Relaxed structures: I4/mcm Ir3Si(101) on P63/mmc NbSe2(0001)

3 cells of Ir3Si(101) on 7 of NbSe2(0001), with [1-3-1] along [5-4-10]; the film is strained by +1.3% and −3.7% in the plane and +1.7% along its normal. The learned potential PET-MAD placed the film on the substrate, for up to three pairs of terminations. DFT then relaxed up to 6 Å on each side of the interface, with the rest of the substrate held and the rest of the film rigid, and the same atoms of each slab alone.

The interface (54 Ir, 14 Nb, 28 Se and 18 Si atoms), relaxed in r2SCAN+rVV10:
114
Lattice="-1.7333 9.0065 0 -6.9332 -6.0043 0 0 0 38.4" pbc="T T F"
Se -6.942 -4.002 7.618
Se -5.209 -1 7.618
Se -1.742 -1 7.618
Se -6.942 2.002 7.618
Se -3.475 2.002 7.618
Se -5.209 5.004 7.618
Se -1.742 5.004 7.618
Nb -5.206 -3 9.286
Nb -6.939 0.002 9.286
Nb -3.472 0.002 9.286
Nb -0.006 0.002 9.286
Nb -5.206 3.004 9.286
Nb -1.739 3.004 9.286
Nb -3.472 6.006 9.286
Se -6.939 -3.998 10.935
Se -5.206 -0.995 10.935
Se -1.739 -0.995 10.935
Se -6.939 2.007 10.935
Se -3.472 2.007 10.935
Se -5.206 5.009 10.935
Se -1.739 5.009 10.935
Se -5.245 0.998 13.811
Se -3.544 -2.115 13.944
Se -1.731 1.047 13.947
Se -3.429 3.981 13.894
Se -1.798 7.05 13.932
Se -6.904 -2.083 13.968
Se -7.016 4.036 13.958
Nb -3.506 -0.05 15.415
Nb -6.98 -0.057 15.464
Nb -5.231 3.046 15.456
Nb -0.022 0.032 15.633
Nb -1.721 3.05 15.628
Nb -3.507 5.936 15.575
Nb -5.222 -3.071 15.729
Se -5.218 0.992 16.975
Se -1.728 6.933 17.131
Se -3.382 -1.921 17.233
Se -1.914 1.021 17.173
Se -3.596 3.949 17.229
Se -6.867 3.791 17.34
Se -6.902 -1.871 17.394
Ir -4.587 -3.586 19.271
Ir -8.041 0.482 19.422
Si -5.06 1.036 19.488
Ir -2.727 1.353 19.457
Ir -3.209 -1.32 19.641
Ir -6.699 2.794 19.674
Ir -4.086 3.707 19.74
Ir -1.401 3.764 19.684
Si -6.799 -4.075 19.815
Ir -5.871 -1.22 19.777
Si -3.304 5.952 19.788
Ir -0.713 -0.3 19.963
Ir -6.494 0.771 21.561
Ir -4.82 5.731 21.583
Ir -1.341 1.784 21.668
Si -5.592 3.535 21.741
Si -7.311 -1.43 21.758
Si -2.166 -0.417 21.841
Ir -3.994 1.737 21.808
Ir -5.718 -3.274 21.854
Ir -2.251 6.715 21.886
Ir -4.452 -0.91 22.071
Ir -7.898 3.081 22.145
Ir -2.699 4.094 22.102
Ir -2.45 -1.776 23.786
Ir -5.903 2.23 23.773
Ir -0.716 3.246 23.782
Si -4.743 -2.261 24.078
Ir -6.355 -0.409 24.067
Ir -1.158 0.588 24.089
Si -8.191 1.723 24.103
Si -3.019 2.727 24.063
Ir -4.62 4.589 24.068
Ir -5.559 -4.475 24.321
Ir -3.826 0.529 24.321
Ir -2.093 5.532 24.321
Ir -6.17 -2.4 26.029
Ir -4.437 2.603 26.029
Ir -2.704 7.607 26.029
Si -7.011 -4.595 26.262
Ir -3.662 -1.462 26.258
Si -5.278 0.408 26.262
Ir -7.128 2.541 26.258
Ir -1.928 3.541 26.258
Si -3.545 5.412 26.262
Ir -7.574 -0.125 26.555
Ir -2.374 0.875 26.555
Ir -5.841 4.878 26.555
Ir -5.537 -0.984 28.231
Ir -0.337 0.017 28.231
Ir -3.804 4.02 28.231
Ir -6 -3.626 28.463
Ir -4.267 1.378 28.463
Ir -2.533 6.381 28.463
Si -2.65 -0.484 28.566
Si -6.116 3.519 28.566
Si -0.916 4.519 28.566
Ir -3.495 -2.687 28.71
Ir -6.962 1.316 28.71
Ir -1.762 2.317 28.71
Ir -4.091 -0.585 30.491
Ir -7.558 3.418 30.491
Ir -2.358 4.419 30.491
Ir -6.774 -0.633 30.635
Ir -1.575 0.368 30.635
Ir -5.041 4.371 30.635
Si -4.87 -2.834 30.747
Si -3.137 2.169 30.747
Si -1.403 7.173 30.747
Ir -7.171 -3.241 30.819
Ir -5.438 1.762 30.819
Ir -3.704 6.766 30.819

The strained slab of I4/mcm Ir3Si(101) alone (54 Ir and 18 Si atoms), relaxed in r2SCAN+rVV10:
72
Lattice="-1.7333 9.0065 0 -6.9332 -6.0043 0 0 0 25.6" pbc="T T F"
Ir -4.62 -3.58 7.092
Ir -8.086 0.422 7.092
Ir -2.886 1.423 7.092
Si -6.939 -3.983 7.184
Si -5.206 1.02 7.184
Si -3.473 6.024 7.184
Ir -3.31 -1.179 7.341
Ir -6.776 2.824 7.341
Ir -1.576 3.824 7.341
Ir -5.972 -1.265 7.495
Ir -0.772 -0.264 7.495
Ir -4.238 3.739 7.495
Ir -6.573 0.778 9.215
Ir -1.373 1.779 9.215
Ir -4.84 5.782 9.215
Ir -5.793 -3.284 9.463
Si -7.38 -1.425 9.452
Si -2.18 -0.424 9.452
Ir -4.06 1.72 9.463
Si -5.647 3.579 9.452
Ir -2.327 6.723 9.463
Ir -4.501 -0.912 9.736
Ir -7.967 3.091 9.736
Ir -2.767 4.091 9.736
Ir -2.495 -1.777 11.413
Ir -5.962 2.226 11.413
Ir -0.762 3.227 11.413
Si -4.793 -2.292 11.695
Ir -6.403 -0.419 11.686
Ir -1.203 0.581 11.686
Si -8.26 1.711 11.695
Si -3.06 2.712 11.695
Ir -4.67 4.584 11.686
Ir -5.608 -4.485 11.948
Ir -3.874 0.519 11.948
Ir -2.141 5.523 11.948
Ir -6.219 -2.41 13.656
Ir -4.485 2.594 13.656
Ir -2.752 7.597 13.656
Si -7.06 -4.605 13.889
Ir -3.71 -1.472 13.885
Si -5.327 0.399 13.889
Ir -7.177 2.531 13.885
Ir -1.977 3.532 13.885
Si -3.593 5.402 13.889
Ir -7.623 -0.135 14.182
Ir -2.423 0.866 14.182
Ir -5.889 4.869 14.182
Ir -5.586 -0.994 15.859
Ir -0.386 0.007 15.859
Ir -3.852 4.01 15.859
Ir -6.048 -3.635 16.09
Ir -4.315 1.368 16.09
Ir -2.582 6.372 16.09
Si -2.698 -0.494 16.194
Si -6.165 3.509 16.194
Si -0.965 4.51 16.194
Ir -3.544 -2.696 16.337
Ir -7.01 1.307 16.337
Ir -1.811 2.307 16.337
Ir -4.14 -0.594 18.118
Ir -7.606 3.409 18.118
Ir -2.406 4.409 18.118
Ir -6.823 -0.642 18.263
Ir -1.623 0.358 18.263
Ir -5.09 4.361 18.263
Ir -7.219 -3.251 18.446
Si -4.918 -2.844 18.375
Ir -5.486 1.752 18.446
Si -3.185 2.16 18.375
Ir -3.753 6.756 18.446
Si -1.452 7.163 18.375
